Relaxed structures from a DFT study of the reaction O-W(NtBu)2(NMe2)* + H2O → O-W(NtBu)2(OH)* + HNMe2 (co-reactant's ligand exchange; following O-H* + W(NtBu)2(NMe2)2 → O-W(NtBu)2(NMe2)* + HNMe2; the grafted W is bonded to one O and one OH of the surface) on amorphous InGaZnO4 with 6.9 OH per nm²

They can include metastable forms and reference structures, such as a clean host or a free molecule. Learned potentials proposed many of the starting structures, and made any amorphous part.

A slab (C8Ga12H32In12N2O56WZn12), relaxed in r2SCAN+rVV10 with the first 49 atoms held:
135
Lattice="10.829 0 0 0.3179 10.7511 0 0 0 30" pbc="T T F"
H 6.159 1.301 6.038
H 9.985 6.903 6
O 6.706 1.677 6.732
H 1.832 8.44 6.737
O 10.09 6.826 6.95
O 8.868 9.608 7.05
H 6.772 5.285 7.134
O 2.513 8.651 7.381
H 3.297 10.146 7.561
Zn 3.717 7.121 7.902
Zn 6.086 3.032 8.03
O 6.423 4.947 7.963
O 2.601 5.678 8.016
In 7.698 0.346 8.124
Zn 0.766 6.134 8.088
Ga 9.493 8.29 8.071
O 3.888 10.652 8.162
O 5.386 7.717 8.442
O 4.489 2.702 9.114
O 0.259 7.92 9.051
O 1.716 3.176 9.243
Zn 1.709 9.127 9.236
Ga 4.83 9.322 9.173
O 7.258 2.042 9.269
In 2.622 1.39 9.402
H 9.552 5.044 9.396
O 10.501 5.272 9.447
O 8.415 7.617 9.45
O 6.345 10.305 9.376
In 3.377 4.463 9.578
In 6.727 6.307 9.645
O 9.246 10.39 9.787
O 0.994 0.127 9.881
O 3.435 8.628 10.243
In 5.629 1.426 10.6
O 8.09 4.944 10.619
O 4.987 5.459 10.582
Ga 10.218 0.599 10.681
O 9.913 2.411 10.734
Zn 8.079 2.971 10.749
In 10.23 7.105 10.838
In 7.68 9.351 10.783
In 0.573 3.853 10.89
O 3.678 0.929 11.12
O 2.184 5.177 11.183
Zn 4.381 7.154 11.381
O 6.286 7.765 11.385
O 6.467 2.804 11.964
Zn 2.419 8.978 11.968
O 0.573 8.497 11.878
O 6.605 0.083 11.977
O 1.532 2.365 12.127
O 10.398 5.543 12.213
Zn 5.647 4.549 12.288
Ga 8.68 4.97 12.435
O 8.783 8.322 12.434
O 9.972 0.339 12.521
Ga 2.884 1.191 12.863
O 3.305 7.307 12.91
Ga 7.138 7.56 13.04
Ga 10.303 9.336 13.088
O 8.917 3.316 13.212
O 7.175 5.73 13.204
In 2.292 5.425 13.295
O 3.052 10.108 13.312
In 10.755 2.174 13.475
In 6.52 1.216 13.632
O 4.301 4.654 13.738
O 4.439 1.661 13.87
O 6.016 8.513 14.11
Zn 4.097 8.619 14.145
O 1.644 1.331 14.459
O 0.981 4.05 14.551
Ga 4.743 3.22 14.795
O 10.803 9.612 14.834
H 6.48 5.889 14.934
O 1.321 6.575 14.85
O 6.607 2.899 14.998
Ga 8.404 3.333 15.024
O 7.315 0.004 15.189
Zn 1.872 10.298 15.199
H 1.882 7.227 15.32
O 9.689 2.03 15.408
O 8.435 7.946 15.563
Ga 7.009 9.082 15.562
O 9.144 4.857 15.662
O 2.92 8.717 15.725
Zn 9.168 0.246 15.759
Ga 0.208 5.326 15.801
H 4.411 5.712 15.755
O 6.569 5.974 15.897
In 1.592 2.551 16.109
O 3.656 3.207 16.313
Zn 10.299 8.384 16.256
Ga 8.395 6.327 16.575
H 3.402 8.824 16.554
H 3.682 4.099 16.723
O 4.143 5.891 16.671
O 5.801 8.636 16.903
O 1.452 0.662 17.025
O 10.303 6.646 16.964
O 0.943 4.205 17.226
O 10.035 10.038 17.373
H 0.647 0.425 17.509
W 5.597 6.912 17.551
H 0.392 4.154 18.012
H 2.089 7.57 18.06
H 9.411 9.944 18.098
N 7.318 6.394 18.226
H 9.709 5.307 18.799
H 2.222 5.961 18.757
N 4.575 7.204 18.932
C 2.183 7.023 19
H 9.537 7.746 18.995
H 3.291 9.531 19.125
H 8.402 4.224 19.357
C 7.975 6.344 19.545
C 8.941 5.152 19.561
H 1.29 7.218 19.599
H 8.082 8.498 19.713
C 3.435 7.46 19.771
C 8.763 7.643 19.759
C 3.383 8.966 20.054
H 9.433 5.066 20.533
H 6.337 5.304 20.515
H 4.29 9.291 20.568
C 6.968 6.181 20.676
H 6.326 7.055 20.747
H 9.249 7.643 20.738
H 2.521 9.198 20.684
H 3.64 5.605 20.879
C 3.526 6.671 21.081
H 7.496 6.061 21.625
H 2.61 6.82 21.655
H 4.367 7.001 21.69

A slab (C8Ga12H32In12N2O56WZn12), relaxed in r2SCAN+rVV10 with the first 49 atoms held:
135
Lattice="10.829 0 0 0.3179 10.7511 0 0 0 30" pbc="T T F"
H 6.159 1.301 6.038
H 9.985 6.903 6
O 6.706 1.677 6.732
H 1.832 8.44 6.737
O 10.09 6.826 6.95
O 8.868 9.608 7.05
H 6.772 5.285 7.134
O 2.513 8.651 7.381
H 3.297 10.146 7.561
Zn 3.717 7.121 7.902
Zn 6.086 3.032 8.03
O 6.423 4.947 7.963
O 2.601 5.678 8.016
In 7.698 0.346 8.124
Zn 0.766 6.134 8.088
Ga 9.493 8.29 8.071
O 3.888 10.652 8.162
O 5.386 7.717 8.442
O 4.489 2.702 9.114
O 0.259 7.92 9.051
O 1.716 3.176 9.243
Zn 1.709 9.127 9.236
Ga 4.83 9.322 9.173
O 7.258 2.042 9.269
In 2.622 1.39 9.402
H 9.552 5.044 9.396
O 10.501 5.272 9.447
O 8.415 7.617 9.45
O 6.345 10.305 9.376
In 3.377 4.463 9.578
In 6.727 6.307 9.645
O 9.246 10.39 9.787
O 0.994 0.127 9.881
O 3.435 8.628 10.243
In 5.629 1.426 10.6
O 8.09 4.944 10.619
O 4.987 5.459 10.582
Ga 10.218 0.599 10.681
O 9.913 2.411 10.734
Zn 8.079 2.971 10.749
In 10.23 7.105 10.838
In 7.68 9.351 10.783
In 0.573 3.853 10.89
O 3.678 0.929 11.12
O 2.184 5.177 11.183
Zn 4.381 7.154 11.381
O 6.286 7.765 11.385
O 6.467 2.804 11.964
Zn 2.419 8.978 11.968
O 0.569 8.502 11.878
O 6.596 0.077 11.98
O 1.527 2.366 12.136
O 10.402 5.549 12.214
Zn 5.668 4.557 12.269
Ga 8.683 4.978 12.432
O 8.776 8.324 12.442
O 9.973 0.343 12.524
Ga 2.883 1.197 12.865
O 3.29 7.315 12.902
Ga 7.134 7.542 13.045
Ga 10.298 9.34 13.086
O 8.929 3.33 13.213
O 7.184 5.719 13.214
In 2.3 5.427 13.294
O 3.033 10.113 13.324
In 10.754 2.175 13.49
In 6.499 1.207 13.635
O 4.283 4.634 13.657
O 4.43 1.669 13.876
O 5.988 8.468 14.121
Zn 4.074 8.614 14.147
O 1.649 1.348 14.476
O 0.958 4.057 14.563
Ga 4.755 3.26 14.76
O 10.793 9.61 14.839
O 1.339 6.56 14.875
O 6.603 2.894 14.987
Ga 8.39 3.335 15.011
H 6.16 6.01 15.162
Zn 1.863 10.313 15.208
O 7.609 10.726 15.185
H 1.867 7.248 15.327
O 9.661 2.024 15.4
O 8.39 7.896 15.55
Ga 6.981 9.058 15.559
O 9.111 4.843 15.711
Zn 9.14 0.25 15.756
Ga 0.187 5.332 15.808
O 2.923 8.729 15.756
In 1.656 2.599 16.104
O 6.442 5.962 16.083
Zn 10.252 8.382 16.242
O 3.704 3.26 16.291
Ga 8.351 6.311 16.593
H 3.442 8.878 16.555
H 3.831 4.132 16.739
O 5.816 8.616 16.929
O 1.471 0.711 17.039
O 10.282 6.655 16.965
O 0.998 4.258 17.243
O 4.204 5.723 17.312
O 9.979 10.027 17.371
H 0.662 0.503 17.527
W 5.665 6.977 17.79
H 3.422 5.865 17.857
H 0.426 4.172 18.012
H 9.338 9.943 18.082
N 7.393 6.409 18.343
H 2.199 7.65 18.63
H 9.911 5.477 18.785
H 3.48 9.833 18.768
H 8.683 4.244 19.204
N 4.805 7.539 19.207
H 9.53 7.853 19.167
C 9.156 5.179 19.515
C 8.105 6.291 19.63
C 2.446 7.457 19.678
H 2.467 6.377 19.847
C 3.737 9.61 19.805
C 8.799 7.62 19.945
H 8.059 8.422 20.003
H 4.706 10.063 20.021
C 3.79 8.098 20.056
H 1.643 7.877 20.287
H 2.983 10.071 20.446
H 6.609 5.003 20.516
H 9.642 5.018 20.48
C 7.14 5.927 20.755
H 6.408 6.714 20.908
H 9.325 7.564 20.902
C 4.105 7.819 21.528
H 7.694 5.779 21.684
H 4.165 6.746 21.716
H 5.053 8.276 21.812
H 3.321 8.241 22.159

A slab (C8Ga12H32In12N2O56WZn12), relaxed in r2SCAN+rVV10 with the first 49 atoms held:
135
Lattice="10.829 0 0 0.3179 10.7511 0 0 0 30" pbc="T T F"
H 6.159 1.301 6.038
H 9.985 6.903 6
O 6.706 1.677 6.732
H 1.832 8.44 6.737
O 10.09 6.826 6.95
O 8.868 9.608 7.05
H 6.772 5.285 7.134
O 2.513 8.651 7.381
H 3.297 10.146 7.561
Zn 3.717 7.121 7.902
Zn 6.086 3.032 8.03
O 6.423 4.947 7.963
O 2.601 5.678 8.016
In 7.698 0.346 8.124
Zn 0.766 6.134 8.088
Ga 9.493 8.29 8.071
O 3.888 10.652 8.162
O 5.386 7.717 8.442
O 4.489 2.702 9.114
O 0.259 7.92 9.051
O 1.716 3.176 9.243
Zn 1.709 9.127 9.236
Ga 4.83 9.322 9.173
O 7.258 2.042 9.269
In 2.622 1.39 9.402
H 9.552 5.044 9.396
O 10.501 5.272 9.447
O 8.415 7.617 9.45
O 6.345 10.305 9.376
In 3.377 4.463 9.578
In 6.727 6.307 9.645
O 9.246 10.39 9.787
O 0.994 0.127 9.881
O 3.435 8.628 10.243
In 5.629 1.426 10.6
O 8.09 4.944 10.619
O 4.987 5.459 10.582
Ga 10.218 0.599 10.681
O 9.913 2.411 10.734
Zn 8.079 2.971 10.749
In 10.23 7.105 10.838
In 7.68 9.351 10.783
In 0.573 3.853 10.89
O 3.678 0.929 11.12
O 2.184 5.177 11.183
Zn 4.381 7.154 11.381
O 6.286 7.765 11.385
O 6.467 2.804 11.964
Zn 2.419 8.978 11.968
O 0.572 8.498 11.879
O 6.604 0.082 11.978
O 1.531 2.364 12.127
O 10.398 5.542 12.211
Zn 5.648 4.549 12.286
Ga 8.68 4.971 12.434
O 8.782 8.322 12.436
O 9.973 0.339 12.521
Ga 2.883 1.191 12.863
O 3.305 7.307 12.909
Ga 7.136 7.562 13.041
Ga 10.302 9.335 13.09
O 8.918 3.316 13.209
O 7.174 5.731 13.202
In 2.29 5.427 13.292
O 3.051 10.109 13.313
In 10.756 2.172 13.477
In 6.517 1.213 13.633
O 4.301 4.658 13.739
O 4.438 1.663 13.869
O 6.011 8.507 14.116
Zn 4.093 8.622 14.148
O 1.646 1.334 14.463
O 0.984 4.05 14.551
Ga 4.745 3.222 14.793
O 1.298 6.584 14.825
O 10.792 9.617 14.838
H 6.466 5.883 14.922
O 6.608 2.898 14.996
Ga 8.405 3.334 15.019
O 7.307 0.001 15.193
Zn 1.863 10.304 15.207
H 1.854 7.252 15.282
O 9.686 2.031 15.407
O 9.149 4.859 15.65
O 8.43 7.939 15.562
Ga 7.006 9.078 15.567
H 4.385 5.726 15.705
O 2.884 8.701 15.702
Zn 9.161 0.25 15.759
Ga 0.209 5.333 15.793
O 6.566 5.959 15.885
In 1.595 2.561 16.11
O 3.66 3.214 16.313
Zn 10.291 8.388 16.263
O 4.126 5.907 16.624
Ga 8.398 6.319 16.57
H 3.314 8.738 16.563
H 3.678 4.115 16.705
O 5.814 8.625 16.92
O 1.436 0.673 17.027
O 10.304 6.649 16.965
O 0.973 4.234 17.221
O 10.015 10.04 17.379
H 0.629 0.444 17.51
W 5.599 6.888 17.527
H 0.441 4.201 18.022
H 2.081 6.933 18.106
H 9.387 9.953 18.101
N 7.309 6.341 18.209
H 2.353 8.617 18.619
H 9.772 5.38 18.785
N 4.574 7.12 18.918
C 2.223 7.589 18.966
H 9.407 7.776 19.101
H 8.518 4.175 19.196
H 3.019 5.034 19.523
C 8.987 5.114 19.497
C 7.945 6.24 19.536
H 1.317 7.55 19.577
C 3.435 7.14 19.797
C 8.642 7.569 19.854
H 7.911 8.381 19.864
C 3.185 5.731 20.346
H 6.396 4.993 20.389
H 9.443 4.977 20.481
H 3.899 9.125 20.527
C 6.928 5.918 20.625
H 6.198 6.718 20.727
H 9.13 7.528 20.831
H 4.038 5.387 20.933
C 3.682 8.136 20.934
H 2.301 5.732 20.987
H 7.439 5.79 21.581
H 4.521 7.824 21.558
H 2.793 8.205 21.564
